Relaxed structures: amorphous Ge5Te76Se19

A learned potential made each cell by melting and quenching, and DFT then relaxed it at 0 K.

A cell of the glass, with its volume free (5 Ge, 19 Se and 76 Te atoms), relaxed in r2SCAN+rVV10:
100
Lattice="15.232 0 0 0 15.232 0 0 0 15.232" pbc="T T T"
Te 6.924 8.893 0.109
Te 2.24 10.289 0.207
Te 10.436 13.732 0.603
Te 4.328 2.102 0.774
Te 3.738 13.133 1.061
Te 6.504 12.808 1.722
Te 7.198 2.262 1.772
Te 3.601 8.534 1.8
Te 14.469 15.053 1.754
Te 7.918 7.042 1.852
Te 10.793 7.749 1.894
Te 13.594 9.16 1.853
Te 12.778 12.958 2.078
Te 11.405 4.504 2.22
Se 4.886 5.51 2.395
Te 15.009 6.782 2.524
Te 3.377 0.127 2.674
Te 11.111 1.705 2.823
Ge 3.429 3.661 2.809
Te 0.878 3.808 2.929
Se 9.436 10.56 3.455
Te 1.767 8.151 3.853
Te 6.593 15.177 3.945
Te 8.549 4.656 4.26
Te 0.868 11.704 4.285
Se 9.033 14.268 4.371
Se 13.081 9.365 4.51
Te 3.62 11.7 4.474
Se 3.924 2.45 4.796
Te 0.515 14.415 4.795
Te 12.88 1.557 4.891
Ge 11.261 10.775 4.986
Te 7.486 11.328 4.989
Te 6.118 5.361 5.334
Te 10.027 6.847 5.331
Te 12.36 5.322 5.365
Te 6.768 8.591 5.524
Se 11.814 13.062 5.518
Te 1.519 2.578 5.864
Se 7.016 1.384 6.221
Te 11.34 3.045 6.736
Ge 8.571 14.912 6.669
Se 3.353 5.755 7.015
Se 10.711 10.053 7.193
Te 3.725 11.407 7.229
Se 2.245 9.356 7.47
Te 1.088 13.96 7.626
Ge 11.927 12.123 7.717
Te 7.372 12.803 7.737
Te 2.716 1.102 7.945
Te 5.302 4.391 7.906
Se 10.355 0.335 8.042
Te 9.074 5.078 8.14
Se 14.212 11.757 8.201
Ge 3.842 7.745 8.285
Te 6.389 8.489 8.316
Te 13.361 8.817 8.609
Se 14.24 15.056 8.676
Te 15.085 2.268 8.965
Te 12.855 6.072 9.102
Te 10.708 13.218 9.71
Te 8.65 2.812 9.782
Te 6.283 14.437 9.813
Te 12.512 2.83 9.92
Te 0.793 6.288 9.9
Te 9.251 7.219 9.976
Se 3.24 7.065 10.498
Se 15.145 8.643 10.496
Se 2.804 13.788 10.573
Te 6.183 11.375 10.707
Te 11.045 10.461 10.84
Te 1.825 11.456 10.933
Te 3.295 3.51 11.306
Te 14.391 11.989 11.348
Te 7.038 4.371 11.393
Te 11.54 6.375 11.524
Te 8.168 0.028 11.655
Te 5.633 8.678 11.713
Te 5.638 2.071 12.172
Te 1.684 1.545 12.347
Te 13.314 2.367 12.637
Te 9.267 11.345 12.739
Te 7.993 7.841 12.907
Te 3.677 14.594 12.86
Te 5.46 12.12 13.297
Te 1.438 8.417 13.544
Se 11.161 14.297 13.505
Te 13.868 5.576 13.635
Te 10.955 1.703 13.85
Te 13.888 8.367 14.053
Te 14.181 11.903 14.186
Te 1.619 5.338 14.399
Te 7.238 14.05 14.45
Se 10.82 7.981 14.568
Te 0.729 13.965 14.79
Te 1.242 2.581 15.037
Te 7.736 4.367 15.023
Se 10.345 4.421 15.042
Te 4.59 5.284 15.03
Te 10.631 10.688 15.033

A cell of the glass, with its volume free (5 Ge, 19 Se and 76 Te atoms), relaxed in r2SCAN+rVV10:
100
Lattice="15.2253 0 0 0 15.2253 0 0 0 15.2253" pbc="T T T"
Te 6.308 13.763 0.167
Se 11.83 5.032 0.301
Ge 10.87 7.19 0.433
Te 9.772 1.069 0.526
Te 1.316 8.035 1.007
Te 0.567 13.514 1.055
Se 5.869 5.005 1.225
Te 12.266 9.269 1.161
Ge 8.255 5.013 1.281
Te 9.947 13.688 1.481
Te 3.411 2.266 1.806
Se 8.962 7.22 1.83
Te 2.294 4.861 1.942
Te 4.369 11.664 1.945
Te 13.649 5.234 2.172
Te 2.974 14.351 2.232
Se 10.182 10.363 2.335
Te 5.41 8.675 2.391
Te 14.321 0.695 3.072
Te 8.872 3.227 3.126
Se 6.398 12.561 3.263
Te 5.49 5.878 3.549
Te 5.979 0.534 3.715
Se 11.938 5.89 4.021
Te 13.684 11.44 4.077
Te 12.068 14.364 4.112
Te 4.512 2.894 4.37
Te 0.524 4.396 4.44
Te 14.858 8.807 4.401
Ge 11.217 10.689 4.46
Te 2.189 9.793 4.643
Te 6.941 9.206 4.667
Te 1.553 13.231 4.987
Te 12.143 3.617 5.227
Se 9.9 12.49 5.207
Te 0.719 0.654 5.305
Te 8.258 4.979 5.297
Te 8.304 0.414 5.364
Te 5.788 11.626 5.595
Te 2.513 5.949 5.79
Te 11.19 8.498 5.915
Te 4.404 14.449 6.316
Te 12.855 0.128 6.68
Se 14.205 4.147 6.699
Te 10.136 3.893 7.204
Te 0.282 12.114 7.321
Ge 6.766 14.925 7.297
Te 5.406 3.438 7.369
Te 4.762 7.883 7.359
Te 2.61 10.011 7.374
Te 10.388 14.335 7.604
Te 7.66 8.852 7.849
Te 10.308 10.158 7.942
Te 2.869 2.55 8.107
Te 14.996 8.057 8.22
Te 1.634 5.092 8.274
Te 7.45 12.771 8.655
Te 12.703 6.628 8.905
Te 4.078 13.321 8.963
Te 1.387 13.911 9.154
Te 6.567 1.458 9.292
Se 12.22 2.721 9.433
Te 14.413 1.46 9.674
Se 4.301 7.306 9.862
Te 10.365 0.684 10.049
Te 11.59 8.879 10.111
Te 8.74 3.421 10.324
Te 13.126 12.356 10.456
Te 7.608 9.557 10.645
Se 8.402 5.968 10.723
Te 0.995 8.603 10.679
Te 4.872 9.618 10.852
Te 7.896 14.373 10.91
Te 0.575 3.469 11.041
Se 10.74 11.769 11.087
Te 4.553 2.66 11.781
Te 2.523 0.779 12.085
Te 14.325 9.87 12.354
Te 4.096 13.675 12.447
Te 13.621 4.588 12.507
Te 1.934 12.019 12.5
Te 13.658 14.153 12.49
Te 2.961 6.099 12.622
Te 12.197 2.274 12.805
Ge 8.415 6.344 13.076
Se 10.429 7.638 13.327
Se 6.629 11.882 13.573
Se 4.355 4.192 13.784
Se 6.741 7.709 14.029
Te 8.286 9.908 13.978
Te 10.289 12.637 14.047
Te 7.308 0.854 14.35
Se 8.664 4.258 14.255
Te 3.346 8.194 14.32
Te 14.412 7.856 14.392
Te 13.004 12.244 14.417
Te 0.287 1.744 14.852
Te 0.441 4.48 14.949
Se 1.639 11.496 15.019
Se 12.962 1.608 15.218

A cell of the glass, with its volume free (5 Ge, 19 Se and 76 Te atoms), relaxed in r2SCAN+rVV10:
100
Lattice="15.2121 0 0 0 15.2121 0 0 0 15.2121" pbc="T T T"
Te 1.42 10.264 0.031
Te 4.009 4.586 0.055
Te 12.995 12.796 0.087
Te 7.618 6.084 0.196
Te 13.889 9.627 0.191
Te 4.516 11.948 0.158
Se 4.514 0.534 0.384
Ge 9.421 1.234 0.401
Te 10.485 9.368 0.419
Te 4.997 7.58 0.784
Se 8.179 14.498 1.008
Se 13.708 3.678 1.064
Te 6.301 10.111 1.401
Se 1.723 1.728 1.856
Te 14.404 1.408 1.952
Te 0.79 13.186 2.057
Se 10.397 2.41 2.244
Te 10.997 6.546 2.323
Te 11.877 13.961 2.361
Se 9.576 10.601 2.583
Te 0.861 6.94 2.719
Te 8.257 7.12 2.716
Te 3.453 12.446 2.807
Se 6.568 3.079 2.916
Te 13.998 5.129 3.24
Te 2.93 5.257 3.624
Te 11.656 11.567 3.715
Te 4.288 7.724 3.796
Ge 8.652 2.346 3.899
Te 15.029 11.386 3.951
Te 5.853 10.597 4.15
Te 2.463 1.684 4.376
Te 5.367 0.417 4.469
Te 12.03 7.976 4.498
Te 8.329 0.007 5.012
Te 5.883 4.409 4.98
Te 11.862 3.22 5.479
Te 9.568 8.922 5.513
Te 2.138 11.544 5.494
Te 0.003 2.45 5.592
Te 9.26 4.246 5.595
Te 0.409 8.392 5.851
Te 11.107 14.988 5.988
Te 5.236 13.466 6.253
Te 14.517 15.167 6.384
Te 14.518 5.964 6.572
Te 3.583 7.946 6.675
Te 10.004 12.504 6.729
Te 5.362 2.345 6.865
Se 6.928 10.187 6.889
Te 6.292 7.745 7.43
Te 12.702 10.876 7.482
Te 1.927 0.005 7.807
Te 9.904 7.592 7.896
Te 1.579 5.296 8.1
Te 1.285 12.518 8.113
Te 11.802 2.185 8.232
Te 14.961 9.436 8.431
Se 5.332 4.64 8.465
Se 9.321 1.433 8.672
Te 4.815 14.736 8.702
Te 8.505 13.433 8.995
Te 0.22 3.186 9.249
Te 3.984 11.865 9.194
Se 11.598 4.5 9.307
Te 10.896 9.771 9.394
Te 2.846 9.142 9.506
Te 13.182 14.168 9.454
Te 7.074 11.063 9.623
Te 7.465 4.733 9.854
Te 5.385 8.329 10.451
Te 13.692 4.442 11.02
Te 8.701 2.037 11.062
Se 3.023 5.546 11.311
Te 14.767 0.18 11.417
Te 12.128 12.388 11.352
Te 8.868 8.492 11.547
Te 14.555 10.992 11.464
Se 4.576 2.069 11.911
Se 6.696 5.354 12.282
Te 9.946 14.937 12.272
Se 3.927 13.732 12.419
Te 6.541 14.029 12.421
Te 1.193 4.227 12.544
Te 10.631 5.288 12.63
Te 7.852 10.913 12.558
Ge 4.576 4.333 12.703
Te 11.487 7.916 12.789
Te 2.03 8.975 12.84
Te 0.608 13.167 12.769
Te 4.76 9.639 13.038
Ge 3.438 0.624 13.462
Se 1.178 0.764 13.953
Se 11.264 0.887 14.128
Te 10.568 11.766 14.169
Se 7.705 2.335 14.346
Te 13.736 6.887 14.645
Ge 6.652 0.208 14.652
Te 1.306 5.815 14.866
Se 9.996 4.784 15.029

A cell of the glass, with its volume free (5 Ge, 19 Se and 76 Te atoms), relaxed in r2SCAN+rVV10:
100
Lattice="15.1897 0 0 0 15.1897 0 0 0 15.1897" pbc="T T T"
Se 1.708 9.772 0.085
Te 7.285 14.897 0.099
Te 1.361 3.185 0.272
Se 4.657 7.536 0.35
Te 11.38 12.805 0.761
Te 2.508 14.297 0.98
Se 7.316 10.316 1.178
Se 6.931 3.887 1.283
Ge 0.107 11.061 1.291
Te 5.026 13.078 1.325
Te 12.768 0.117 1.636
Ge 2.914 8.511 1.715
Te 7.998 7.536 1.773
Te 9.285 4.813 1.928
Te 8.987 13.49 2.112
Te 12.53 6.193 2.309
Te 14.192 3.875 2.408
Te 6.749 1.662 2.538
Te 2.772 2.397 2.472
Te 10.351 8.786 2.524
Se 13.977 9.574 2.618
Te 1.462 6.624 2.764
Te 0.787 13.003 2.898
Te 10.523 0.996 2.984
Se 3.744 10.195 3.181
Te 3.599 4.91 3.59
Te 6.115 13.669 3.842
Te 12.443 2.835 4.339
Te 13.658 11.322 4.482
Se 5.89 3.116 4.722
Te 9.392 4.615 4.77
Te 9.944 11.997 4.827
Te 4.838 8.646 4.881
Te 7.283 10.467 4.873
Te 14.267 0.798 5.226
Te 12.468 6.397 5.235
Te 4.434 1.184 5.579
Se 12.382 14.375 5.659
Te 15.181 6.755 5.839
Te 9.132 8.609 5.898
Se 3.433 13.052 5.885
Te 7.62 6.294 6.114
Te 8.47 1.045 6.243
Te 0.713 10.076 6.218
Te 8.186 13.527 6.443
Te 1.037 12.836 6.785
Te 3.276 5.22 6.998
Te 3.235 9.126 7.452
Ge 3.561 2.649 7.586
Te 11.459 3.741 7.614
Se 12.321 8.678 7.701
Se 1.647 1.216 7.931
Te 5.014 13.814 7.851
Te 11.822 14.532 8.258
Te 14.86 5.725 8.414
Te 9.816 1.748 8.617
Se 6.215 8.073 8.579
Te 13.554 12.254 8.685
Se 6.706 4.194 8.764
Te 10.028 5.855 8.817
Te 11.248 10.621 8.92
Ge 13.32 7.481 9.524
Se 3.246 5.767 9.561
Te 14.375 1.967 9.677
Te 5.108 2.412 9.749
Te 8.512 8.52 9.728
Ge 5.611 6.054 9.804
Te 5.121 11.601 9.804
Te 2.996 15.084 9.853
Te 8.182 12.228 10.133
Te 7.193 14.932 10.064
Te 2.354 8.784 10.267
Te 2.184 11.604 10.412
Se 11.625 6.257 10.746
Te 14.509 9.249 11.081
Te 12.127 2.202 11.311
Te 13.991 13.379 11.317
Te 1.182 3.102 11.356
Te 11.525 14.533 11.454
Se 12.013 9.844 11.937
Te 5.07 13.953 11.874
Se 6.08 6.152 12.089
Te 7.063 8.761 12.24
Te 1.825 0.581 12.608
Se 6.96 2.573 12.712
Te 8.056 11.601 12.808
Te 14.359 4.788 12.921
Te 2.612 12.563 13.093
Te 1.3 6.55 13.295
Te 4.877 1.392 13.598
Te 9.089 1.352 13.596
Te 3.175 4.481 13.721
Te 10.385 3.992 14.041
Te 14.65 14.779 13.972
Te 12.562 1.724 14.346
Te 12.825 9.321 14.349
Te 12.26 6.217 14.418
Se 14.097 11.809 14.535
Te 5.477 9.799 14.654
Te 10.14 10.065 15.164

A cell of the glass, with its volume free (5 Ge, 19 Se and 76 Te atoms), relaxed in r2SCAN+rVV10:
100
Lattice="15.162 0 0 0 15.162 0 0 0 15.162" pbc="T T T"
Te 9.437 10.424 0.55
Te 6.139 13.895 0.553
Te 13.13 0.514 0.712
Te 0.361 1.996 0.658
Te 2.977 4.075 0.754
Te 4.455 1.23 1.009
Te 8.44 0.206 1.086
Se 13.725 12.695 1.074
Se 10.351 3.538 1.246
Te 13.669 10.115 1.251
Ge 12.468 4.52 1.562
Te 8.49 6.698 1.7
Se 12.64 6.916 1.808
Te 3.399 11.792 2.179
Te 2.169 15.019 2.229
Te 7.459 9.239 2.257
Te 6.688 4.33 2.359
Te 11.205 9.838 2.897
Se 3.764 9.376 2.999
Se 0.085 9.597 3.217
Te 5.852 12.678 3.18
Se 1.176 6.853 3.36
Te 12.938 0.313 3.511
Te 5.669 1.818 3.459
Te 2.659 4.722 3.463
Te 10.183 2.282 3.629
Se 13.537 3.962 3.632
Te 14.879 13.415 3.577
Ge 13.981 6.294 3.686
Te 10.316 12.262 4.038
Ge 8.48 4.227 4.239
Se 9.585 6.27 4.229
Te 5.656 7.052 4.847
Te 1.126 2.182 4.995
Te 13.457 9.941 5.243
Te 2.806 9.976 5.338
Te 8.535 14.597 5.293
Te 7.377 9.005 5.85
Te 13.175 7.255 5.982
Te 5.063 11.52 6.016
Te 4.169 14.21 6.027
Te 3.749 2.333 6.223
Te 0.567 14.68 6.213
Te 10.886 11.132 6.532
Te 7.494 3.373 6.565
Se 15.139 3.693 6.598
Te 9.927 1.415 6.65
Se 5.589 5.392 6.674
Te 13.02 0.272 6.768
Se 7.972 12.93 7.201
Te 11.644 4.26 7.698
Te 9.271 5.702 7.937
Te 12.89 12.793 8.028
Te 3.916 8.388 8.487
Te 6.629 8.805 8.529
Se 10.61 7.854 8.609
Te 2.269 10.802 8.553
Te 4.15 14.337 8.789
Te 3.057 1.912 8.865
Te 1.701 4.743 8.883
Te 0.381 8.791 8.852
Te 7.357 14.516 9.135
Te 12.805 6.077 9.644
Te 0.399 13.458 9.615
Te 12.794 10.29 9.676
Te 0.111 1.086 10.129
Te 10.161 14.917 10.345
Se 5.639 4.673 10.367
Te 14.68 4.112 10.592
Se 9.682 2.299 10.673
Te 4.693 11.599 10.752
Te 9.244 8.398 10.943
Te 10.743 11.697 11.15
Te 3.368 5.643 11.168
Te 4.254 8.939 11.498
Se 6.308 0.747 11.598
Se 8.794 6.091 11.639
Te 14.118 8.308 11.631
Te 7.324 12.01 11.801
Te 13.181 0.405 11.928
Te 0.737 11.958 12.021
Ge 5.573 3.001 12.06
Te 12.218 2.92 12.544
Ge 8.365 1.594 12.575
Te 3.019 2.736 12.657
Se 0.778 6.593 12.66
Te 3.521 15.022 13.092
Te 7.512 9.746 13.399
Te 10.718 5.663 13.512
Te 11.896 8.099 13.544
Se 7.31 3.428 13.693
Te 11.707 11.766 13.71
Te 9.642 14.832 13.793
Te 1.144 13.883 13.942
Te 4.499 9.957 14.243
Se 6.922 6.73 14.467
Te 14.031 4.17 14.608
Te 1.577 10.137 14.731
Te 4.517 7.146 15.083
Te 1.064 7.452 15.054

A cell of the glass, with its volume free (5 Ge, 19 Se and 76 Te atoms), relaxed in r2SCAN+rVV10:
100
Lattice="15.3135 0 0 0 15.3135 0 0 0 15.3135" pbc="T T T"
Te 4.517 8.038 0.548
Ge 6.433 2.648 0.551
Te 11.869 8.966 0.649
Te 13.985 4.556 0.686
Te 3.496 0.077 0.779
Ge 9.627 4.521 0.895
Se 8.137 6.349 1.228
Ge 7.891 12.093 1.176
Se 5.495 12.054 1.367
Se 8.374 14.402 1.523
Te 12.777 2.003 1.625
Te 1.681 7.171 1.611
Te 1.942 11.274 1.704
Se 0.677 14.83 1.899
Ge 4.686 4.555 2.346
Te 11.211 11.127 2.29
Te 14.185 6.704 2.522
Te 12.304 14.49 2.534
Te 5.432 9.816 2.565
Te 2.229 3.715 2.661
Se 8.725 10.505 2.727
Se 6.301 2.896 2.925
Se 10.261 4.165 3.174
Ge 9.111 6.267 3.403
Te 15.2 11.831 3.409
Se 5.05 6.618 3.473
Se 10.765 7.941 3.518
Te 4.651 15.193 3.503
Te 9.726 14.26 3.713
Te 14.392 1.971 3.845
Te 2.086 8.229 4.272
Te 2.722 1.749 4.537
Te 14.817 9.242 4.509
Te 3.273 13.114 4.892
Te 7.301 6.966 5.174
Te 0.041 5.745 5.299
Te 9.177 1.887 5.446
Te 13.186 3.949 5.434
Te 11.873 7.734 5.913
Te 11.944 14.624 6.016
Se 3.507 5.383 6.146
Te 4.875 3.215 6.236
Se 4.975 9.747 6.162
Te 12.351 11.926 6.264
Te 5.614 12.537 6.296
Te 9.3 8.419 6.98
Te 1.778 11.048 7.027
Te 8.773 15.018 7.11
Te 9.495 3.964 7.231
Te 0.092 13.208 7.292
Te 5.964 15.29 7.29
Se 1.569 5.099 7.494
Te 2.259 15.053 7.536
Te 14.662 2.603 7.921
Te 6.86 4.725 7.859
Te 6.163 9.317 8.333
Te 13.726 7.765 8.438
Te 12.206 1.476 8.648
Te 11.237 11.307 8.763
Te 7.295 11.798 9.099
Te 9.419 6.955 9.338
Te 1.084 1.087 9.743
Te 2.359 10.444 9.723
Te 12.244 5.633 9.754
Te 13.516 10.161 9.833
Te 3.786 2.351 10.021
Te 6.84 2.904 10.085
Te 5.637 13.847 10.12
Te 3.811 6.825 10.232
Se 13.54 14.604 10.235
Te 11.405 2.934 10.937
Te 14.941 5.191 10.881
Te 2.102 12.853 10.944
Te 11.291 14.095 11.344
Te 10.697 9.124 11.569
Te 3.144 4.526 11.809
Te 14.76 12.773 11.799
Te 5.636 8.002 11.946
Te 6.527 4.632 12.205
Te 14.206 2.875 12.336
Te 14.005 7.401 12.543
Te 9.18 5.66 12.592
Se 5.512 13.035 12.614
Te 1.237 8.434 13.004
Se 8.858 8.203 13.136
Te 7.956 13.662 13.104
Te 2.221 0.249 13.351
Te 11.472 0.516 13.486
Te 12.618 10.087 13.574
Te 4.365 9.791 13.667
Te 1.305 2.744 13.987
Se 2.151 6.335 14.067
Te 8.853 11.343 14.173
Te 11.596 5.14 14.571
Te 0.613 11.448 14.66
Se 5.764 0.604 14.904
Te 15.244 14.317 14.882
Se 8.705 2.611 15.142
Se 5.053 4.517 15.277
Te 11.85 13.564 15.272
